Relaxed structures from a DFT study of interstitial Ni at the As core of the 30° Shockley partial in GaAs (F-43m)

They can include metastable forms and reference structures, such as a clean host or a free molecule. Learned potentials proposed many of the starting structures, and made any amorphous part.

The defect in the dipole's cell (As288Ga288Ni, charge +1, net moment 0.9 μB), relaxed in r2SCAN:
577
Lattice="21.4436 -19.6645 0.9696 20.3312 19.6645 -0.8532 0 0 16.0337" pbc="T T T"
As 12.503 9.411 -0.36
Ga 28.728 10.246 -0.299
As 17.2 6.133 -0.187
As 24.16 6.125 -0.158
Ga 19.521 6.941 -0.156
Ga 26.465 6.944 -0.212
As 19.495 9.397 -0.17
As 26.434 9.399 -0.218
Ga 14.835 10.218 -0.236
Ga 21.811 10.211 -0.166
As 14.857 12.678 -0.209
Ga 24.126 13.488 -0.164
Ga 17.263 3.678 -0.121
Ga 24.226 3.672 -0.102
As 21.814 12.669 -0.131
Ga 17.187 13.487 -0.138
As 24.156 15.948 -0.085
Ga 15.114 0.415 0.028
As 17.249 15.944 -0.049
Ga 19.578 16.775 -0.023
As 12.818 -0.425 0.08
Ga 12.944 -2.877 0.249
Ga 26.866 -2.863 0.235
Ga 8.95 -0.163 0.159
As 29.299 -6.945 0.401
Ga 10.69 -6.171 0.427
As 10.658 -3.719 0.389
As 31.643 -3.59 0.393
Ga 31.625 -6.074 0.494
As 8.386 -6.974 0.579
Ga 6.109 -2.822 0.679
As 6.262 -0.323 0.725
Ga 33.997 -2.812 0.858
Ga 3.952 0.446 0.965
As 41.212 -0.426 1.112
Ga 38.926 0.414 1.168
As 4.246 2.889 1.22
As 34.165 -0.369 1.284
Ga 6.621 3.678 1.301
As 6.655 6.139 1.387
Ga 34.492 3.749 1.502
As 34.533 6.191 1.531
Ga 8.997 6.929 1.563
Ga 11.334 10.253 1.618
As 11.437 2.831 1.706
As 32.195 2.993 1.672
As 13.699 6.137 1.726
Ga 29.913 7.006 1.664
As 29.893 9.45 1.681
Ga 13.758 3.683 1.805
Ga 27.686 3.681 1.845
As 27.628 6.139 1.784
Ga 16.026 6.948 1.804
Ga 22.998 6.936 1.847
As 16.006 9.405 1.781
As 22.965 9.391 1.835
Ga 18.331 10.214 1.832
Ga 25.274 10.206 1.795
As 25.26 12.66 1.827
As 30.047 -0.412 1.95
As 18.437 2.857 1.905
As 25.389 2.855 1.906
Ga 20.751 3.668 1.915
As 20.685 6.122 1.856
As 18.343 12.672 1.868
Ga 20.663 13.489 1.884
Ga 23.03 16.779 1.949
As 23.227 -0.424 2.041
Ga 18.558 0.406 2.043
Ga 25.527 0.401 2.004
As 20.712 15.946 1.971
As 16.248 -0.411 2.071
Ga 11.773 0.43 2.128
As 18.733 -16.788 2.21
Ga 21.046 -15.958 2.18
As 21.048 -3.688 2.181
Ga 16.394 -2.863 2.191
Ga 23.362 -2.876 2.187
As 21.114 -13.504 2.255
Ga 16.504 -12.667 2.308
Ga 23.436 -12.688 2.269
As 16.508 -10.217 2.326
As 23.458 -10.232 2.291
Ga 18.818 -9.406 2.286
Ga 25.785 -9.427 2.338
As 18.795 -6.953 2.263
As 25.776 -6.968 2.306
Ga 14.149 -6.141 2.325
Ga 21.108 -6.141 2.252
As 14.093 -3.687 2.262
As 28.056 -3.685 2.281
Ga 30.375 -2.826 2.319
Ga 11.869 -9.401 2.434
As 11.84 -6.945 2.438
Ga 28.099 -6.142 2.378
As 9.535 -0.531 2.409
Ga 32.17 0.653 2.378
As 30.457 -10.26 2.488
As 32.796 -6.935 2.535
Ga 9.526 -2.994 2.45
Ga 7.222 -6.173 2.597
As 7.216 -3.717 2.652
Ga 35.135 -6.151 2.754
As 35.189 -3.692 2.842
Ga 37.543 -2.892 2.933
Ga 7.312 0.464 2.915
As 2.858 -0.421 2.976
Ga 0.564 0.42 3.03
As 37.787 -0.438 3.153
Ga 35.505 0.366 3.252
As 7.769 2.858 3.337
As 35.62 2.855 3.458
Ga 33.381 7.004 3.545
Ga 10.164 3.587 3.635
As 10.165 6.072 3.606
Ga 31.089 3.85 3.683
As 31.055 6.266 3.671
Ga 12.495 6.931 3.704
As 12.498 9.406 3.651
Ga 28.735 10.235 3.704
As 14.943 2.854 3.847
As 28.848 2.86 3.837
As 17.198 6.127 3.824
As 24.165 6.123 3.848
Ga 26.47 6.949 3.793
As 19.493 9.393 3.838
As 26.435 9.401 3.788
Ga 14.829 10.219 3.774
Ga 21.809 10.208 3.844
As 14.848 12.683 3.802
As 21.924 2.85 3.928
Ga 17.264 3.674 3.893
Ga 24.226 3.668 3.904
Ga 19.519 6.938 3.854
As 21.813 12.664 3.879
Ga 17.179 13.487 3.875
Ga 24.124 13.483 3.852
As 24.161 15.941 3.93
As 19.761 -0.418 4.041
Ga 22.06 0.397 4.03
Ga 28.919 0.378 3.974
As 17.234 15.946 3.971
Ga 19.562 16.776 3.989
As 26.635 -0.426 4.05
Ga 15.104 0.409 4.087
As 22.191 -16.783 4.178
Ga 17.581 -15.963 4.229
Ga 24.521 -15.952 4.195
As 17.573 -3.688 4.192
As 24.539 -3.699 4.214
Ga 19.878 -2.871 4.171
Ga 26.855 -2.872 4.25
As 12.8 -0.432 4.202
As 17.646 -13.505 4.296
As 24.593 -13.498 4.278
Ga 19.957 -12.684 4.265
Ga 26.928 -12.692 4.35
As 19.973 -10.228 4.288
Ga 15.351 -9.406 4.336
Ga 22.291 -9.415 4.291
As 15.325 -6.957 4.313
As 22.274 -6.961 4.266
Ga 24.595 -6.154 4.294
Ga 17.632 -6.14 4.263
Ga 12.948 -2.885 4.279
As 13.046 -10.221 4.408
As 26.959 -10.23 4.359
As 29.302 -6.937 4.41
As 31.66 -3.586 4.398
Ga 29.292 -9.411 4.465
Ga 10.683 -6.158 4.473
Ga 31.631 -6.069 4.5
As 10.653 -3.695 4.493
As 8.383 -6.979 4.582
Ga 6.14 -2.903 4.726
Ga 34.037 -2.847 4.851
As 6.292 -0.441 4.928
Ga 32.253 0.651 4.862
Ga 4.011 0.427 5
As 41.162 -0.423 5.129
Ga 38.872 0.416 5.204
As 4.234 2.881 5.229
As 34.377 -0.432 5.279
Ga 6.582 3.7 5.32
As 6.645 6.152 5.4
Ga 34.512 3.756 5.475
As 34.539 6.196 5.53
As 32.23 2.977 5.635
Ga 8.991 6.931 5.572
Ga 11.331 10.255 5.627
As 11.391 2.784 5.721
As 13.682 6.111 5.734
Ga 29.906 7.006 5.7
As 29.893 9.444 5.698
Ga 13.731 3.647 5.814
Ga 27.677 3.681 5.823
As 27.622 6.137 5.792
Ga 16.014 6.933 5.811
As 15.999 9.393 5.787
As 22.964 9.386 5.843
Ga 18.325 10.204 5.839
Ga 25.272 10.196 5.806
As 25.258 12.645 5.84
As 30.244 -0.354 5.946
As 18.451 2.856 5.912
As 25.383 2.852 5.914
Ga 20.76 3.669 5.923
As 20.689 6.122 5.863
Ga 23 6.933 5.852
As 18.34 12.662 5.874
Ga 20.658 13.481 5.891
Ga 18.619 0.406 6.035
Ga 25.49 0.397 6.039
As 20.706 15.939 5.973
Ga 23.019 16.774 5.954
As 16.335 -0.424 6.055
As 23.201 -0.429 6.061
As 18.719 -16.786 6.222
Ga 21.036 -15.956 6.191
As 21.045 -3.691 6.19
Ga 16.422 -2.878 6.194
Ga 23.358 -2.881 6.197
Ga 11.631 0.378 6.247
As 21.108 -13.501 6.265
Ga 16.51 -12.665 6.312
Ga 23.43 -12.68 6.282
As 16.509 -10.216 6.333
As 23.457 -10.225 6.302
Ga 18.819 -9.406 6.295
As 18.794 -6.954 6.272
As 25.782 -6.956 6.317
Ga 14.17 -6.167 6.327
Ga 21.107 -6.144 6.262
As 14.13 -3.715 6.26
As 28.079 -3.664 6.287
Ga 30.403 -2.787 6.317
Ga 11.884 -9.455 6.427
Ga 25.785 -9.416 6.353
As 11.877 -7.019 6.418
Ga 28.109 -6.126 6.386
As 30.455 -10.259 6.496
As 32.791 -6.934 6.545
Ga 7.229 -6.215 6.619
Ga 9.524 -3.012 6.597
As 7.224 -3.776 6.702
Ga 35.13 -6.149 6.773
As 35.174 -3.688 6.877
Ga 37.522 -2.878 6.952
As 2.824 -0.424 6.963
Ga 0.551 0.424 7.018
Ga 7.346 0.436 6.994
As 9.519 -0.622 7.239
As 37.707 -0.417 7.203
Ga 35.409 0.446 7.337
As 7.76 2.851 7.327
As 35.599 2.906 7.479
Ga 10.155 3.598 7.643
As 10.16 6.079 7.612
Ga 33.38 6.982 7.557
Ga 31.088 3.728 7.672
As 31.073 6.18 7.671
Ga 12.493 6.93 7.709
As 12.496 9.404 7.656
Ga 28.728 10.219 7.717
As 14.958 2.85 7.847
As 28.817 2.881 7.836
As 17.201 6.131 7.829
Ga 26.463 6.934 7.805
As 19.491 9.393 7.847
As 26.431 9.385 7.798
Ga 14.83 10.212 7.78
As 14.853 12.674 7.808
Ga 29.001 0.436 7.91
As 21.926 2.848 7.939
Ga 17.271 3.679 7.894
Ga 24.228 3.668 7.914
As 24.159 6.12 7.858
Ga 19.521 6.939 7.86
Ga 21.807 10.203 7.852
As 21.804 12.658 7.888
Ga 17.182 13.484 7.879
Ga 24.115 13.471 7.859
As 24.135 15.924 7.936
As 26.701 -0.415 8.029
Ga 15.224 0.411 8.05
As 17.242 15.942 7.967
Ga 19.568 16.774 7.993
As 12.978 -0.464 8.124
As 19.757 -0.42 8.066
Ga 22.051 0.395 8.053
As 22.186 -16.782 8.185
Ga 17.579 -15.956 8.245
Ga 24.516 -15.953 8.205
As 17.579 -3.693 8.208
As 24.545 -3.693 8.224
Ga 19.882 -2.873 8.183
As 17.643 -13.499 8.309
As 24.59 -13.5 8.287
Ga 19.956 -12.682 8.279
As 19.974 -10.226 8.3
Ga 15.347 -9.419 8.348
Ga 22.292 -9.413 8.304
As 15.327 -6.968 8.33
As 22.276 -6.958 8.277
Ga 24.6 -6.151 8.307
Ga 17.632 -6.146 8.276
Ga 12.994 -2.925 8.275
Ga 26.864 -2.864 8.252
Ga 26.925 -12.696 8.369
As 13.041 -10.239 8.427
As 26.957 -10.234 8.375
As 29.298 -6.939 8.42
As 31.643 -3.587 8.41
Ga 29.289 -9.413 8.474
Ga 10.735 -6.315 8.459
Ga 31.625 -6.07 8.511
As 10.763 -3.907 8.454
As 8.397 -7.014 8.594
Ga 6.099 -2.909 8.727
Ga 33.997 -2.809 8.874
As 6.137 -0.443 8.911
Ga 3.903 0.437 9.009
As 41.201 -0.428 9.133
Ga 38.918 0.415 9.19
As 4.225 2.877 9.238
As 34.165 -0.366 9.3
Ga 6.595 3.661 9.336
As 6.648 6.122 9.414
Ga 34.491 3.749 9.522
As 34.53 6.191 9.554
Ga 8.989 6.925 9.583
Ga 11.33 10.251 9.634
As 11.437 2.804 9.701
As 32.193 2.994 9.69
As 13.696 6.128 9.736
Ga 29.912 6.994 9.682
As 29.897 9.432 9.7
As 9.584 -0.633 9.781
Ga 13.753 3.671 9.811
As 27.627 6.131 9.802
Ga 16.023 6.943 9.818
As 16.003 9.401 9.797
Ga 18.327 10.21 9.849
Ga 25.274 10.199 9.811
As 25.266 12.648 9.842
As 18.448 2.857 9.919
As 25.388 2.852 9.924
Ga 20.758 3.67 9.93
Ga 27.685 3.676 9.864
As 20.688 6.123 9.872
Ga 23 6.934 9.863
As 22.965 9.386 9.851
As 18.336 12.667 9.885
Ga 20.655 13.482 9.901
As 30.045 -0.412 9.969
Ga 25.525 0.398 10.025
As 20.697 15.938 9.987
Ga 23.011 16.768 9.962
As 16.328 -0.421 10.085
As 23.226 -0.424 10.064
Ga 11.779 0.385 10.056
Ga 18.612 0.408 10.062
As 18.727 -16.787 10.23
Ga 21.04 -15.956 10.202
As 21.049 -3.688 10.202
Ga 16.428 -2.874 10.209
Ga 23.363 -2.877 10.206
As 21.111 -13.503 10.277
Ga 16.502 -12.668 10.328
Ga 23.434 -12.688 10.295
As 16.507 -10.218 10.348
As 23.456 -10.233 10.315
Ga 18.817 -9.407 10.306
As 18.795 -6.954 10.285
As 25.775 -6.972 10.332
Ga 14.172 -6.169 10.343
Ga 21.108 -6.142 10.273
As 14.14 -3.717 10.284
As 28.054 -3.685 10.3
Ga 30.373 -2.826 10.337
Ga 25.785 -9.433 10.372
Ga 28.097 -6.142 10.398
Ga 9.57 -3.027 10.388
Ga 32.169 0.654 10.396
As 30.453 -10.263 10.505
Ga 11.889 -9.466 10.459
As 11.885 -7.033 10.464
As 32.793 -6.937 10.551
Ga 7.24 -6.208 10.613
As 7.256 -3.77 10.668
Ga 35.133 -6.152 10.77
Ga 7.477 0.345 10.839
As 35.187 -3.693 10.859
Ga 37.539 -2.892 10.951
As 2.821 -0.437 11.006
Ga 0.539 0.419 11.065
As 37.782 -0.438 11.174
Ga 35.501 0.367 11.272
As 7.82 2.771 11.315
As 35.617 2.856 11.479
Ga 10.188 3.581 11.638
As 10.171 6.067 11.613
Ga 33.382 6.998 11.578
Ga 31.088 3.849 11.704
As 31.054 6.265 11.693
Ga 12.499 6.931 11.713
As 12.498 9.405 11.664
Ga 28.738 10.223 11.724
As 17.201 6.13 11.837
Ga 26.469 6.946 11.811
As 26.435 9.397 11.805
Ga 14.829 10.219 11.789
As 14.846 12.683 11.819
As 14.95 2.859 11.853
As 21.923 2.851 11.947
As 28.847 2.86 11.856
Ga 17.268 3.677 11.902
Ga 24.226 3.668 11.922
As 24.164 6.123 11.866
Ga 19.521 6.938 11.868
As 19.492 9.392 11.854
Ga 21.808 10.204 11.859
As 21.809 12.658 11.893
Ga 17.177 13.486 11.892
Ga 24.119 13.473 11.86
As 24.149 15.924 11.935
Ga 28.917 0.378 11.994
As 17.231 15.944 11.988
Ga 19.557 16.773 12.007
As 12.858 -0.438 12.108
As 19.764 -0.417 12.08
As 26.633 -0.426 12.072
Ga 15.139 0.413 12.05
Ga 22.062 0.399 12.058
As 22.188 -16.787 12.199
Ga 17.577 -15.962 12.25
Ga 24.525 -15.965 12.221
As 17.579 -3.687 12.224
As 24.537 -3.698 12.235
Ga 19.883 -2.869 12.196
As 17.643 -13.504 12.318
As 24.595 -13.511 12.303
Ga 19.954 -12.684 12.287
As 19.971 -10.227 12.31
Ga 22.288 -9.415 12.313
As 15.329 -6.959 12.347
As 22.272 -6.96 12.287
Ga 24.593 -6.152 12.315
Ga 17.634 -6.14 12.289
Ga 12.968 -2.891 12.268
Ga 26.854 -2.871 12.269
Ga 26.942 -12.738 12.394
As 26.965 -10.262 12.392
Ga 15.351 -9.408 12.362
As 29.301 -6.944 12.428
As 10.692 -3.754 12.419
As 31.658 -3.589 12.415
As 13.049 -10.229 12.454
Ga 29.29 -9.42 12.485
Ga 10.703 -6.203 12.452
Ga 31.629 -6.074 12.517
As 8.394 -6.996 12.601
Ga 6.123 -2.922 12.694
Ga 34.035 -2.849 12.869
As 6.36 -0.49 12.904
Ga 32.252 0.65 12.88
Ga 4.052 0.395 13
As 41.152 -0.427 13.158
Ga 38.863 0.415 13.228
As 4.257 2.846 13.24
As 34.374 -0.435 13.298
Ga 6.647 3.536 13.352
As 6.678 6.047 13.436
Ga 34.511 3.755 13.499
As 34.539 6.195 13.56
Ga 8.999 6.908 13.587
Ga 11.331 10.247 13.642
As 11.429 2.83 13.722
As 32.23 2.976 13.655
As 13.697 6.134 13.745
Ga 29.907 7.012 13.723
As 29.893 9.451 13.723
As 9.386 -0.505 13.843
Ga 13.751 3.678 13.82
Ga 27.677 3.684 13.842
As 27.623 6.141 13.811
Ga 16.025 6.946 13.825
As 16.006 9.403 13.803
Ga 25.275 10.202 13.82
As 18.443 2.859 13.929
As 25.382 2.854 13.933
Ga 20.756 3.67 13.94
As 20.688 6.123 13.88
Ga 23 6.935 13.869
As 22.966 9.389 13.86
Ga 18.331 10.21 13.856
As 18.343 12.666 13.89
As 25.263 12.654 13.851
Ga 20.662 13.483 13.906
As 30.243 -0.355 13.964
As 20.71 15.939 13.988
Ga 23.024 16.77 13.966
As 16.287 -0.413 14.08
As 23.199 -0.426 14.088
Ga 11.656 0.403 14.062
Ga 18.586 0.409 14.062
Ga 25.488 0.4 14.061
As 18.719 -16.787 14.241
Ga 21.037 -15.958 14.211
As 21.044 -3.688 14.215
Ga 16.407 -2.865 14.214
Ga 23.356 -2.877 14.218
As 21.108 -13.503 14.284
Ga 16.508 -12.663 14.334
Ga 23.431 -12.685 14.3
As 23.458 -10.228 14.32
Ga 18.817 -9.404 14.317
As 18.792 -6.951 14.297
As 25.783 -6.96 14.333
Ga 14.159 -6.146 14.349
Ga 21.105 -6.141 14.283
As 14.111 -3.692 14.284
As 28.079 -3.666 14.304
Ga 30.402 -2.789 14.335
As 16.508 -10.214 14.359
Ga 25.787 -9.421 14.369
Ga 28.109 -6.129 14.403
Ga 9.493 -2.929 14.403
As 30.455 -10.276 14.512
Ga 11.876 -9.423 14.462
As 11.859 -6.976 14.453
As 32.79 -6.94 14.562
Ga 7.232 -6.194 14.624
As 7.221 -3.747 14.692
Ga 35.128 -6.152 14.79
Ni 7.343 0.514 14.774
As 35.173 -3.691 14.894
Ga 37.522 -2.88 14.971
As 2.854 -0.429 14.966
Ga 0.569 0.422 15.032
As 37.703 -0.42 15.225
Ga 35.407 0.442 15.356
As 7.851 2.71 15.436
As 35.602 2.901 15.497
As 10.181 6.087 15.631
Ga 33.375 6.999 15.58
Ga 10.175 3.61 15.659
Ga 31.089 3.731 15.69
As 31.074 6.185 15.691
Ga 12.508 6.94 15.725
Ga 29.003 0.438 15.927
As 14.943 2.863 15.864
As 28.819 2.884 15.854
As 26.704 -0.414 16.046
As 21.921 2.851 15.957
As 19.731 -0.416 16.09
Ga 22.034 0.398 16.074
As 22.199 -16.785 16.198
Ga 24.536 -15.966 16.212
As 17.561 -3.682 16.23
As 24.547 -3.691 16.239
Ga 19.868 -2.869 16.203
Ga 17.58 -15.958 16.263
As 17.644 -13.5 16.326
As 24.599 -13.509 16.297
Ga 19.956 -12.683 16.294
As 19.976 -10.227 16.316
Ga 22.293 -9.413 16.318
As 22.278 -6.957 16.293
Ga 17.623 -6.136 16.296
Ga 24.6 -6.148 16.319
Ga 26.939 -12.719 16.367
As 26.963 -10.249 16.38
Ga 15.342 -9.404 16.368
As 15.314 -6.952 16.352
As 13.034 -10.215 16.455
Ga 29.292 -9.42 16.487
